Relaxed surfaces of Y3SiFN4 (P63mc)

Miller indices refer to the conventional cell with roughly a = 7.4 Å, c = 5.2 Å. A slab's termination, or an adsorbate's site, needn't be the most stable one. Unless it was free, the lattice is the bulk crystal's, which may come from another functional.

A (10-10) slab (4 F, 16 N, 4 Si and 12 Y atoms), relaxed in r2SCAN:
36
Lattice="5.1224 0 0 0 7.4052 0 0 0 28.1262" pbc="T T F"
F 4.844 0 7.371
Y 0.015 1.809 8.712
Y 0.015 5.596 8.712
N 2.184 2.142 9.088
N 2.184 5.263 9.088
N 4.463 3.703 9.664
Si 2.687 3.703 9.786
Y 2.554 0 9.903
N 4.941 0 10.175
N 2.35 3.703 11.54
Y 5.078 3.703 11.816
Si 0.201 0 11.934
N 1.963 0 11.983
N 4.861 1.501 12.747
N 4.861 5.904 12.747
Y 2.524 1.863 13.001
Y 2.524 5.542 13.001
F 1.238 3.703 14.058
F 3.799 3.703 14.068
Y 5.085 1.863 15.125
Y 5.085 5.542 15.125
N 2.3 1.501 15.379
N 2.3 5.904 15.379
N 4.524 0 16.143
Si 2.763 0 16.192
Y 2.517 3.703 16.31
N 4.911 3.703 16.586
N 2.379 0 17.951
Y 5.115 0 18.223
Si 0.125 3.703 18.34
N 1.902 3.703 18.463
N 4.745 2.142 19.038
N 4.745 5.263 19.038
Y 2.576 1.809 19.415
Y 2.576 5.596 19.415
F 2.283 0 20.755

A (10-10) slab (4 F, 16 N, 4 Si and 12 Y atoms), relaxed in r2SCAN with the first 14 atoms held:
36
Lattice="5.1224 0 0 0 7.4052 0 0 0 27.048" pbc="T T F"
N 2.357 3.703 11.506
Si 0.233 0 11.925
N 2.006 0 11.925
Y 0.013 3.703 11.907
N 4.918 1.488 12.785
N 4.918 5.917 12.785
Y 2.574 1.835 12.985
Y 2.574 5.57 12.985
F 1.294 3.703 14.063
F 3.855 3.703 14.063
Y 0.013 1.835 15.141
Y 0.013 5.57 15.141
N 2.357 1.488 15.342
N 2.357 5.917 15.342
F 1.145 0 7.767
F 3.835 0 7.773
Y 5.061 1.75 8.693
Y 5.061 5.656 8.693
N 2.221 2.211 9.107
N 2.221 5.194 9.107
Y 2.473 0 9.669
N 4.529 3.703 9.734
Si 2.751 3.703 9.806
N 4.903 0 10.238
Si 2.808 0 16.175
N 4.561 0 16.202
Y 2.571 3.703 16.178
N 4.933 3.703 16.569
N 2.43 0 18.009
Y 0.045 0 18.252
Si 0.172 3.703 18.286
N 1.965 3.703 18.377
N 4.807 2.163 19.019
N 4.807 5.243 19.019
Y 2.648 1.885 19.334
Y 2.648 5.521 19.334

A (0001) slab (4 F, 16 N, 4 Si and 12 Y atoms), relaxed in r2SCAN with the first 16 atoms held:
36
Lattice="7.4052 0 0 -3.7026 6.4131 0 0 0 24.8333" pbc="T T F"
N 2.214 1.278 10.563
N 5.191 1.278 10.563
N 3.703 3.856 10.563
Y 0 2.156 10.78
Y -1.835 5.335 10.78
Y 1.835 5.335 10.78
Si 3.703 2.138 11
F 0 0 12.061
N 3.703 2.138 12.772
N 0 2.557 13.124
N -1.488 5.135 13.124
N 1.488 5.135 13.124
Y 1.867 1.078 13.341
Y 5.538 1.078 13.341
Y 3.703 4.257 13.341
Si 0 4.275 13.561
N 3.703 2.138 7.704
Y 1.906 1.101 8.224
Y 5.499 1.101 8.224
Y 3.703 4.212 8.224
N 0 2.534 8.387
N -1.508 5.146 8.387
N 1.508 5.146 8.387
Si 0 4.275 8.647
F 0 0 9.462
N 0 4.275 10.508
F 0 0 14.645
N 0 4.275 15.524
N 2.235 1.291 15.649
N 5.17 1.291 15.649
N 3.703 3.832 15.649
Si 3.703 2.138 15.674
Y 0 2.079 15.876
Y -1.902 5.374 15.876
Y 1.902 5.374 15.876
F 0 0 17.14

A (21-30) slab (10 F, 40 N, 10 Si and 30 Y atoms), relaxed in r2SCAN:
90
Lattice="5.1224 0 0 0 19.5924 0 0 0 29.0074" pbc="T T F"
Y 0.075 0.065 7.77
N 2.365 0.182 8.084
F 4.984 5.716 8.145
Y 2.637 17.577 8.25
N 4.94 17.63 8.541
Y 0.136 3.601 8.873
N 2.307 3.127 9.068
N 4.59 1.5 9.209
Si 2.809 1.456 9.3
Y 0.137 6.986 10.032
N 2.005 16.76 10.091
Si 0.224 16.861 10.152
N 2.301 7.109 10.495
N 4.782 15.277 10.526
Y 2.675 4.868 10.595
Y 2.603 14.614 10.557
N 5.063 4.775 10.821
N 2.444 0.839 10.912
F 3.856 12.59 10.881
F 1.297 12.666 10.867
Y 0.063 0.747 11.262
Y 0.045 10.606 11.256
N 4.996 18.026 11.423
N 4.555 8.45 11.522
N 2.203 10.006 11.515
Si 2.781 8.372 11.665
Y 2.627 18.181 11.732
Si 0.31 4.203 12.494
N 2.068 4.174 12.541
Y 0.007 14.014 12.457
N 4.955 2.532 12.792
Y 2.568 11.857 12.826
N 2.394 14.335 12.792
Y 2.631 2.091 12.932
F 1.346 0.04 13.289
F 3.893 0.035 13.317
N 2.481 7.787 13.324
N 4.955 11.713 13.26
Y 0.07 7.752 13.551
N 4.966 5.36 13.731
N 2.432 17.122 13.824
Y 0.071 17.463 13.752
Y 2.635 5.618 14.1
Si 2.854 15.42 14.124
N 4.616 15.383 14.122
Y 0.074 1.38 14.908
Si 0.293 11.169 14.883
N 2.055 11.207 14.885
N 4.993 9.468 15.184
N 2.405 1.637 15.276
Y 2.633 9.127 15.255
Y 2.632 18.838 15.456
F 1.332 6.962 15.69
F 3.907 6.958 15.719
N 2.393 14.877 15.747
N 5.043 18.802 15.683
Y 0.07 4.906 16.076
N 2.394 4.465 16.215
N 4.956 12.254 16.215
Y 0.007 14.733 16.181
Si 2.872 2.794 16.513
N 4.629 2.823 16.467
Y 2.568 12.576 16.55
Y 0.066 8.409 17.276
Si 0.22 18.218 17.343
N 4.764 16.584 17.492
N 1.993 18.14 17.485
N 2.435 8.564 17.584
Y 2.624 6.251 17.746
Y 2.606 15.984 17.751
N 5.005 6.158 18.095
F 3.858 13.924 18.141
F 1.295 14 18.126
N 2.502 2.222 18.187
Y 0.113 2.129 18.413
Y 0.042 11.976 18.45
N 2.221 11.312 18.481
N 4.862 19.481 18.512
Si 2.785 9.729 18.855
N 4.566 9.83 18.917
Y 2.698 0.011 18.975
Si 0.247 5.541 19.708
N 2.028 5.498 19.798
N 4.868 3.87 19.939
Y 2.697 3.396 20.134
N 2.378 8.959 20.466
Y 0.076 9.012 20.757
F 2.423 1.281 20.862
N 4.927 6.815 20.923
Y 2.636 6.932 21.238

A (11-20) slab (6 F, 24 N, 6 Si and 18 Y atoms), relaxed in r2SCAN:
54
Lattice="5.1224 0 0 0 12.8262 0 0 0 26.3755" pbc="T T F"
Y 2.609 5.336 7.789
Y 0.047 7.49 7.789
N 4.904 5.329 8.102
N 2.343 7.497 8.102
F 1.282 0.039 9.493
Y 2.591 2.018 9.537
N 1.983 4.196 9.457
Si 0.202 4.296 9.542
Si 2.763 8.53 9.542
N 4.544 8.63 9.457
Y 0.029 10.808 9.537
F 3.843 12.787 9.493
N 4.762 2.667 9.637
N 2.2 10.159 9.637
N 4.985 5.208 11.011
N 2.424 7.619 11.011
Y 5.118 1.095 11.3
Y 2.605 5.307 11.327
Y 0.043 7.52 11.327
Y 2.557 11.731 11.3
N 2.384 1.317 11.689
N 4.945 11.509 11.689
N 4.599 2.127 13.188
Si 2.837 2.154 13.188
N 2.397 3.868 13.188
Y 0.046 4.252 13.188
F 1.311 6.415 13.188
F 3.872 6.411 13.188
Y 2.607 8.575 13.188
N 4.958 8.958 13.188
Si 0.276 10.672 13.188
N 2.038 10.699 13.188
N 2.384 1.317 14.687
N 4.945 11.509 14.687
Y 2.605 5.307 15.048
Y 0.043 7.52 15.048
Y 5.118 1.095 15.075
Y 2.557 11.731 15.075
N 4.985 5.208 15.364
N 2.424 7.619 15.364
N 4.762 2.667 16.738
N 2.2 10.159 16.738
Y 2.591 2.018 16.838
Si 0.202 4.296 16.833
Si 2.763 8.53 16.833
Y 0.029 10.808 16.838
F 1.282 0.039 16.883
N 1.983 4.196 16.918
N 4.544 8.63 16.918
F 3.843 12.787 16.883
N 4.904 5.329 18.273
N 2.343 7.497 18.273
Y 2.609 5.336 18.586
Y 0.047 7.49 18.586
